Relaxed surfaces of CsLiZn2Te3 (P42/mmc)

Miller indices refer to the conventional cell with roughly a = 7.6 Å, c = 7.8 Å. A slab's termination, or an adsorbate's site, needn't be the most stable one. Unless it was free, the lattice is the bulk crystal's, which may come from another functional.

A (111) slab (12 Cs, 12 Li, 36 Te and 24 Zn atoms), relaxed in r2SCAN+rVV10:
84
Lattice="10.7354 0 0 0.0637 18.6309 0 0 0 29.5409" pbc="T T F"
Cs 8.117 17.121 8.623
Te 0.104 4.125 8.958
Te 5.54 13.56 8.954
Te 6.878 7.227 9.196
Te 1.382 16.664 9.176
Te 6.431 2.477 9.321
Li 9.478 6.443 9.339
Te 1.148 11.914 9.382
Li 3.939 15.705 9.41
Zn 8.993 2.707 9.744
Zn 3.732 12.033 9.721
Zn 5.828 4.976 9.78
Zn 0.487 14.342 9.856
Cs 8.029 10.816 10.513
Cs 2.62 1.631 10.56
Li 1.294 5.38 11.126
Zn 5.458 7.815 11.334
Li 6.578 14.624 11.265
Te 10.711 7.779 11.408
Te 5.31 17.088 11.366
Zn 0.114 17.183 11.444
Zn 6.43 0.867 11.502
Te 4.064 5.605 11.535
Zn 1.165 10.147 11.49
Te 9.178 0.808 11.628
Te 3.904 10.111 11.553
Te 9.408 14.987 11.575
Cs 8.052 4.784 12.86
Cs 2.69 13.905 12.929
Te 1.226 3.951 13.547
Zn 9.434 8.53 13.577
Te 6.63 13.189 13.566
Zn 4.088 17.846 13.584
Te 5.244 1.519 13.725
Zn 10.648 1.695 13.747
Li 3.975 3.966 13.668
Te 6.696 8.581 13.675
Zn 5.294 10.924 13.734
Te 10.655 10.854 13.696
Li 9.35 13.245 13.671
Te 1.365 17.946 13.706
Cs 2.668 7.787 14.77
Cs 8.067 17.103 14.77
Zn 0.042 4.651 15.807
Te 5.416 4.721 15.845
Zn 5.424 13.88 15.794
Te 0.091 14.056 15.816
Te 4.034 16.26 15.835
Li 6.722 2.33 15.869
Te 9.376 6.994 15.866
Li 1.36 11.609 15.873
Te 9.442 2.386 15.974
Zn 6.638 7.045 15.964
Te 4.11 11.624 15.994
Zn 1.312 16.36 15.957
Cs 2.645 1.67 16.612
Cs 8.02 10.791 16.681
Te 6.893 14.767 17.913
Te 6.664 0.588 17.966
Te 1.432 5.464 17.988
Te 1.272 9.97 18.006
Zn 9.642 14.708 18.039
Zn 4.171 5.428 18.051
Te 5.36 7.796 18.133
Zn 5.285 17.023 18.097
Zn 10.614 7.76 18.207
Te 0.089 17.118 18.175
Li 9.494 0.951 18.276
Li 4.042 10.195 18.415
Cs 8.042 4.759 19.028
Cs 2.716 13.944 18.981
Zn 4.849 1.233 19.685
Zn 1.604 3.542 19.82
Zn 10.243 10.599 19.761
Zn 7.078 12.868 19.797
Li 1.461 18.501 20.131
Te 4.188 3.661 20.159
Li 6.593 9.132 20.202
Te 9.64 13.098 20.22
Te 9.193 8.348 20.345
Te 4.018 17.542 20.365
Te 10.531 2.015 20.587
Te 5.232 11.45 20.583
Cs 8.018 17.085 20.918

A (111) slab (6 Cs, 6 Li, 18 Te and 12 Zn atoms), relaxed in r2SCAN+rVV10 with the first 14 atoms held:
42
Lattice="10.7354 0 0 5.3358 9.3154 0 0 0 28.4868" pbc="T T F"
Cs 10.672 9.297 12.577
Zn 2.636 3.144 13.631
Te 1.302 0.755 13.674
Zn 9.301 0.785 13.716
Te 8.004 3.067 13.686
Li 9.338 5.412 13.674
Te 12.036 5.404 13.662
Cs 5.304 6.186 14.77
Zn 6.706 2.271 15.825
Te 3.97 2.301 15.867
Te 9.307 6.967 15.879
Li 12.006 6.959 15.867
Zn 7.972 9.227 15.91
Te 13.34 9.305 15.855
Cs 5.369 6.193 8.625
Te 7.129 2.238 8.959
Te 2.441 0.161 9.087
Te 11.782 6.877 9.244
Li 4.45 1.992 9.348
Zn 12.915 9.204 9.626
Zn 9.311 7.498 9.692
Cs 10.669 3.069 10.641
Li 6.73 3.664 11.346
Te 3.941 3.802 11.344
Zn 6.705 8.66 11.394
Zn 13.238 6.061 11.464
Te 7.9 6.299 11.479
Te 14.646 8.423 11.479
Cs 10.682 2.97 16.814
Te 6.656 3.951 17.941
Te 13.412 6.044 17.957
Te 6.568 8.535 18.021
Zn 8.037 6.323 18.095
Zn 3.949 3.784 18.255
Li 14.554 8.568 18.32
Cs 10.576 9.305 19.117
Zn 11.968 4.844 19.729
Zn 8.408 3.215 19.844
Li 0.721 0.898 20.172
Te 9.52 5.531 20.214
Te 2.668 2.805 20.315
Te 8.776 0.867 20.488

A (112) slab (8 Cs, 8 Li, 24 Te and 16 Zn atoms), relaxed in r2SCAN+rVV10:
56
Lattice="10.7672 0 0 0 13.1611 0 0 0 27.1988" pbc="T T F"
Te 6.376 5.361 7.982
Te 9.775 11.942 7.982
Zn 8.812 5.647 8.72
Zn 7.339 12.228 8.72
Te 5.498 0.88 8.893
Te 10.653 7.461 8.893
Li 10.468 1.076 9.101
Li 5.683 7.657 9.101
Cs 2.684 4.391 9.239
Cs 2.699 10.971 9.239
Zn 6.642 3.237 9.554
Zn 9.509 9.817 9.554
Te 9.253 3.356 9.846
Te 6.898 9.936 9.846
Zn 4.113 0.916 11.212
Te 1.424 1.056 11.183
Zn 1.271 7.496 11.212
Te 3.96 7.637 11.183
Li 0.013 3.235 12.05
Te 5.343 3.235 12.04
Te 0.04 9.816 12.04
Li 5.371 9.816 12.05
Cs 8.077 -0.001 12.293
Cs 8.074 6.58 12.293
Te 1.387 5.444 12.848
Zn 4.018 5.502 12.792
Te 3.997 12.024 12.848
Zn 1.366 12.082 12.792
Zn 6.75 3.203 14.407
Te 9.38 3.261 14.351
Te 6.77 9.842 14.351
Zn 9.401 9.783 14.407
Cs 2.693 2.125 14.905
Cs 2.69 8.706 14.905
Li 10.755 5.469 15.149
Li 5.396 12.05 15.149
Te 5.424 5.47 15.158
Te 10.727 12.05 15.158
Te 6.808 1.068 16.016
Zn 9.496 1.209 15.986
Te 9.343 7.648 16.016
Zn 6.655 7.789 15.986
Te 1.515 5.349 17.353
Te 3.869 11.93 17.353
Zn 4.126 5.468 17.645
Zn 1.258 12.049 17.645
Cs 8.083 4.314 17.96
Cs 8.068 10.895 17.96
Li 5.084 1.048 18.098
Li 0.299 7.629 18.098
Te 0.114 1.244 18.305
Te 5.269 7.824 18.305
Zn 1.956 3.057 18.479
Zn 3.428 9.638 18.479
Te 4.392 3.343 19.217
Te 0.992 9.924 19.217

A (211) slab (8 Cs, 8 Li, 24 Te and 16 Zn atoms), relaxed in r2SCAN+rVV10:
56
Lattice="10.7354 0 0 0.0637 13.161 0 0 0 27.3083" pbc="T T F"
Te 9.954 7.89 7.923
Te 6.362 1.192 8.289
Li 7.271 8.036 8.333
Te 0.022 2.987 8.568
Zn 8.911 1.355 8.707
Te 5.224 9.849 8.799
Cs 2.732 6.678 9.171
Cs 2.629 13.156 9.203
Li 9.569 5.461 9.365
Zn 10.373 9.775 9.432
Zn 5.75 3.317 9.57
Te 6.804 5.652 9.8
Zn 6.425 12.017 9.753
Te 9.165 12.071 9.95
Li 1.127 3.298 11.044
Zn 4.152 9.84 11.186
Te 3.956 3.468 11.408
Te 1.329 9.946 11.453
Zn 5.411 5.563 12.036
Te 10.677 5.59 11.996
Te 5.274 12.007 12.12
Zn 10.645 12.147 12.223
Cs 8.077 2.202 12.337
Cs 8.03 8.758 12.295
Te 1.237 1.148 12.733
Li 3.97 1.156 12.896
Te 4.004 7.715 12.878
Zn 1.249 7.653 12.957
Te 6.732 5.499 14.43
Zn 9.486 5.56 14.351
Li 6.765 12.057 14.412
Te 9.499 12.065 14.576
Cs 2.706 4.456 15.013
Cs 2.659 11.011 14.972
Zn 0.091 1.066 15.085
Te 5.461 1.207 15.188
Te 0.059 7.623 15.312
Zn 5.325 7.65 15.272
Te 9.406 3.267 15.855
Te 6.779 9.746 15.901
Zn 6.583 3.373 16.122
Li 9.609 9.915 16.264
Te 1.57 1.142 17.358
Te 3.932 7.561 17.508
Zn 4.31 1.196 17.555
Zn 4.985 9.897 17.738
Zn 0.363 3.439 17.877
Li 1.166 7.752 17.943
Cs 8.106 0.057 18.106
Cs 8.003 6.535 18.138
Te 5.511 3.365 18.509
Zn 1.825 11.858 18.601
Te 10.713 10.227 18.74
Li 3.464 5.178 18.975
Te 4.374 12.022 19.019
Te 0.781 5.324 19.385

A (212) slab (10 Cs, 10 Li, 30 Te and 20 Zn atoms), relaxed in r2SCAN+rVV10 with the first 23 atoms held:
70
Lattice="10.7354 0 0 5.3358 16.1455 0 0 0 29.0357" pbc="T T F"
Te 2.732 2.689 12.613
Zn 8.099 2.778 12.644
Zn 4.029 0.485 13.203
Te 6.765 0.467 13.252
Te 9.433 8.54 13.252
Zn 12.17 8.523 13.301
Cs 10.767 12.577 13.252
Zn 8.099 6.229 13.861
Te 2.732 6.319 13.892
Cs 0.064 0.021 14.518
Li 1.398 4.058 14.518
Te 9.434 4.063 14.504
Li 4.066 12.13 14.518
Te 6.764 12.126 14.532
Te 13.467 9.87 15.144
Zn 8.099 9.959 15.175
Zn 4.029 7.665 15.734
Cs 5.431 3.612 15.783
Te 6.765 7.648 15.783
Te 9.433 15.721 15.783
Zn 12.17 15.703 15.833
Zn 8.099 13.41 16.392
Te 13.467 13.499 16.423
Te 4.285 10.431 8.209
Cs 5.367 14.189 8.595
Te 8.222 7.771 8.787
Zn 6.713 9.827 8.812
Te 3.514 5.872 9.15
Te 12.241 14.126 9.14
Zn 3.115 8.327 9.194
Li 6.172 6.194 9.565
Li 9.688 13.57 9.579
Cs 5.446 1.847 9.829
Zn 13.468 11.881 10.017
Te 8.103 11.511 10.213
Te 9.523 1.421 10.628
Zn 9.405 9.252 10.615
Te 12.127 9.607 10.757
Cs 10.708 5.457 10.909
Te 8.183 15.242 11.229
Zn 13.414 15.279 11.234
Zn 1.24 1.135 11.252
Li 3.935 5.132 11.764
Te 6.691 4.934 11.956
Li 6.74 13.014 12.017
Te 14.718 13.13 11.988
Cs 5.389 9.076 12.324
Cs 10.816 7.081 16.801
Te 1.508 3.046 16.995
Te 9.525 11.251 17.024
Li 9.544 3.166 17.124
Li 12.267 11.085 17.276
Te 8.039 0.966 17.7
Zn 14.983 15.096 17.762
Zn 2.711 0.925 17.912
Te 4.032 6.601 18.228
Cs 5.488 10.724 18.232
Te 6.703 14.73 18.344
Zn 6.705 6.937 18.479
Te 8.05 4.722 18.738
Zn 2.599 4.2 19.106
Cs 10.756 14.448 19.291
Li 6.635 2.593 19.521
Li 10.014 10.007 19.466
Te 4.037 2.078 19.849
Zn 13.036 7.868 19.826
Te 12.67 10.335 19.856
Zn 9.464 6.323 20.192
Te 7.978 8.418 20.235
Te 11.902 5.765 20.794

A (101) slab (4 Cs, 4 Li, 12 Te and 8 Zn atoms), relaxed in r2SCAN+rVV10 with the first 10 atoms held:
28
Lattice="7.6136 0 0 0 10.7354 0 0 0 27.1152" pbc="T T F"
Te 0 1.301 12.201
Te 3.807 3.97 12.216
Zn 3.807 6.706 12.164
Li 0 9.338 12.216
Cs 0 5.304 13.558
Cs 3.807 10.672 13.558
Li 0 1.27 14.9
Te 3.807 6.638 14.9
Te 0 9.307 14.914
Zn 3.807 3.902 14.952
Cs 0 0.039 8.642
Te 0 3.825 9.263
Te 3.807 1.189 9.464
Li 0 6.417 9.676
Zn 3.807 9.481 10.132
Zn 1.829 2.661 10.796
Zn 5.784 2.661 10.796
Te 1.884 7.96 10.891
Te 5.73 7.96 10.891
Te 1.915 2.635 16.235
Te 5.698 2.635 16.235
Zn 1.787 8.068 16.369
Zn 5.826 8.068 16.369
Zn 3.807 1.066 17.01
Li 0 4.057 17.408
Te 3.807 9.355 17.663
Te 0 6.661 17.827
Cs 3.807 5.48 18.473

A (221) slab (10 Cs, 10 Li, 30 Te and 20 Zn atoms), relaxed in r2SCAN+rVV10 with the first 23 atoms held:
70
Lattice="10.7672 0 0 5.3836 16.0659 0 0 0 29.1593" pbc="T T F"
Li 5.384 10.675 12.678
Te 10.767 10.675 12.678
Zn 6.782 0.426 13.262
Te 9.407 0.413 13.298
Cs 8.075 4.425 13.312
Te 6.744 8.436 13.325
Zn 9.369 8.424 13.361
Li 5.384 14.241 13.946
Te 10.767 14.241 13.946
Zn 3.985 3.991 14.53
Te 1.361 3.979 14.566
Cs 2.692 7.99 14.58
Te 4.023 12.002 14.594
Zn 12.165 11.989 14.629
Te 5.384 1.74 15.214
Li 10.767 1.74 15.214
Te 9.407 7.544 15.834
Zn 6.782 7.557 15.799
Cs 8.075 11.556 15.848
Te 6.744 15.567 15.862
Zn 9.369 15.555 15.897
Te 5.384 5.306 16.482
Li 10.767 5.306 16.482
Te 3.713 2.494 7.877
Cs 2.824 6.113 8.576
Zn 1.513 1.755 8.683
Li 4.98 0.31 8.848
Te 5.402 15.74 8.946
Te 6.977 6.076 9.138
Te 9.712 13.736 9.341
Li 5.526 3.631 9.808
Cs 7.997 9.836 9.832
Zn 9.229 5.484 9.918
Zn 7.247 14.217 9.89
Te 10.755 3.402 10.265
Te 3.877 9.503 10.391
Te 6.702 1.286 10.735
Zn 9.337 1.103 10.791
Cs 13.514 13.403 10.997
Li 5.432 7.195 11.248
Zn 12.346 9.208 11.227
Te 10.824 7.03 11.482
Zn 9.543 13.06 11.878
Te 4.123 4.847 11.992
Zn 12.264 4.762 12.094
Te 6.928 12.908 12.092
Cs 2.762 0.958 12.338
Te 9.227 3.075 17.025
Cs 13.31 14.937 16.992
Te 12.005 11.087 17.099
Zn 3.846 11.189 17.104
Zn 6.625 2.968 17.281
Te 5.303 8.936 17.601
Zn 3.761 6.833 17.934
Li 10.82 8.74 18.052
Cs 2.671 2.546 18.279
Te 9.473 14.621 18.375
Zn 6.837 14.822 18.371
Te 12.241 6.322 18.659
Te 5.372 12.587 18.847
Zn 8.951 1.74 19.238
Zn 6.872 10.508 19.228
Li 10.75 12.198 19.449
Cs 8.181 6.155 19.463
Te 6.48 2.228 19.782
Te 9.111 9.883 19.97
Te 10.803 0.239 20.188
Li 11.148 15.669 20.316
Zn 14.654 14.231 20.48
Te 12.446 13.536 21.232
